Relaxed structures from a DFT study of the aqueous cleavage of the Ti-N bond of Ti(NH2)3-NHTi(NH2)3 (a cluster model of a nitrogen-rich nitride of Ti) by HF; 3 further explicit waters

They can include metastable forms and fragments. Learned potentials proposed many of the starting structures.

The reactants' complex (1 F, 20 H, 7 N, 3 O and 2 Ti atoms, singlet), relaxed in B3LYP-D4 in a continuum of water:
33
pbc="F F F"
N -1.487 -2.666 -1.612
Ti -0.994 -0.541 -1.115
N -3.121 -0.645 -0.304
N -0.582 -1.514 1.052
N -0.867 1.291 0.004
Ti 0.986 1.923 0.81
N 3.009 1.073 0.792
N 1.487 2.035 -1.391
N 0.74 1.136 2.565
F 2.278 -1.578 0.625
O -1.487 0.082 -2.597
O 0.961 3.557 1.119
O 0.838 -0.821 -1.397
H -2.325 -2.743 -2.194
H -0.722 -3.074 -2.154
H -3.201 -1.034 0.638
H -3.738 -1.2 -0.902
H -0.857 -0.905 1.825
H 0.442 -1.632 1.114
H -1.242 2.022 -0.606
H 2.853 0.04 0.748
H 3.638 1.327 0.028
H 0.784 2.548 -1.926
H 1.483 1.065 -1.733
H 0.619 1.685 3.416
H 0.874 0.159 2.828
H -1.511 1.251 0.798
H 2.393 2.453 -1.612
H 1.412 -1.146 -0.646
H 3.504 1.267 1.665
H -1.003 -2.426 1.238
H -3.532 0.291 -0.267
H -1.632 -3.28 -0.807

The products' complex (1 F, 20 H, 7 N, 3 O and 2 Ti atoms, singlet), relaxed in B3LYP-D4 in a continuum of water:
33
pbc="F F F"
N 0.457 0.429 -3.243
Ti -0.419 0.648 -0.898
N -0.103 -1.543 -0.856
N -2.333 -0.097 -2.341
N -0.968 2.659 -1.731
Ti 0.696 -1.12 3.083
N -0.283 0.838 3.002
N 2.245 0.052 2.058
N 1.142 -2.497 1.717
F -1.05 -1.781 3.285
O -1.474 0.741 0.469
O 1.475 -1.34 4.545
O 1.158 1.083 -0.346
H 0.621 -0.54 -3.524
H 1.355 0.909 -3.327
H 0.512 -1.874 -1.603
H 0.332 -1.845 0.043
H -2.743 0.646 -2.911
H -2.085 -0.849 -2.987
H -1.938 2.714 -2.054
H -1.011 0.914 3.716
H -0.756 0.891 2.066
H 1.884 0.451 1.162
H 3.061 -0.521 1.831
H 2.115 -2.694 1.473
H -0.865 3.371 -1.004
H -0.381 2.956 -2.514
H 2.59 0.833 2.623
H 0.67 -3.399 1.821
H 0.317 1.66 3.099
H -3.088 -0.457 -1.751
H -0.976 -2.068 -0.949
H -0.158 0.832 -3.954

An intermediate (1 F, 20 H, 7 N, 3 O and 2 Ti atoms, singlet), relaxed in B3LYP-D4 in a continuum of water:
33
pbc="F F F"
N 0.867 -1.593 3.337
Ti 0.325 -0.67 1.342
N -1.67 -2.247 1.556
N -1.296 0.428 2.903
N -0.961 0.218 -0.186
Ti -0.439 0.631 -2.173
N 1.458 -0.497 -2.045
N 0.59 1.45 -4
N 0.974 2.211 -1.03
F -1.617 2.086 -2.384
O 1.42 0.662 1.47
O -1.226 -0.633 -2.933
O 1.119 -1.896 0.402
H 0.289 -2.395 3.6
H 0.815 -0.929 4.113
H -1.536 -2.977 2.259
H -2.563 -1.799 1.772
H -0.869 1.24 3.354
H -1.628 -0.182 3.653
H -1.826 -0.326 -0.217
H 1.42 -1.083 -1.182
H 1.58 -1.128 -2.839
H 1.329 2.126 -3.793
H 1.012 0.722 -4.582
H 1.844 2.486 -1.49
H 1.226 1.785 -0.123
H -1.226 1.117 0.226
H -0.091 1.936 -4.59
H 0.467 3.075 -0.829
H 2.305 0.072 -1.985
H -2.13 0.77 2.42
H -1.795 -2.731 0.664
H 1.832 -1.93 3.308

An intermediate (1 F, 20 H, 7 N, 3 O and 2 Ti atoms, singlet), relaxed in B3LYP-D4 in a continuum of water:
33
pbc="F F F"
N 1.08 2.119 -0.237
Ti 0.456 1.276 1.76
N 1.826 -0.494 0.91
N 2.443 2.193 2.307
N -1.012 0.099 0.798
Ti -1.409 -0.236 -1.309
N -2.257 -1.131 -3.227
N -1.605 -2.78 -0.48
N 0.362 -0.968 -1.769
F -3.289 -0.336 -0.821
O 0.533 0.291 3.398
O -1.23 1.335 -1.883
O -0.468 2.625 2.131
H 1.235 3.128 -0.19
H 0.311 1.958 -0.906
H 1.779 -1.323 1.506
H 2.817 -0.305 0.752
H 2.648 3.07 1.821
H 2.454 2.405 3.307
H -1.914 0.408 1.17
H -3.185 -0.756 -3.436
H -2.36 -2.146 -3.157
H -2.435 -2.898 0.103
H -1.688 -3.453 -1.245
H 0.583 -1.962 -1.81
H 1.037 -0.465 -2.346
H -0.892 -0.846 1.173
H -0.805 -3.079 0.082
H 0.08 0.689 4.154
H -1.665 -0.951 -4.041
H 3.237 1.57 2.135
H 1.411 -0.746 -0.003
H 1.922 1.709 -0.647
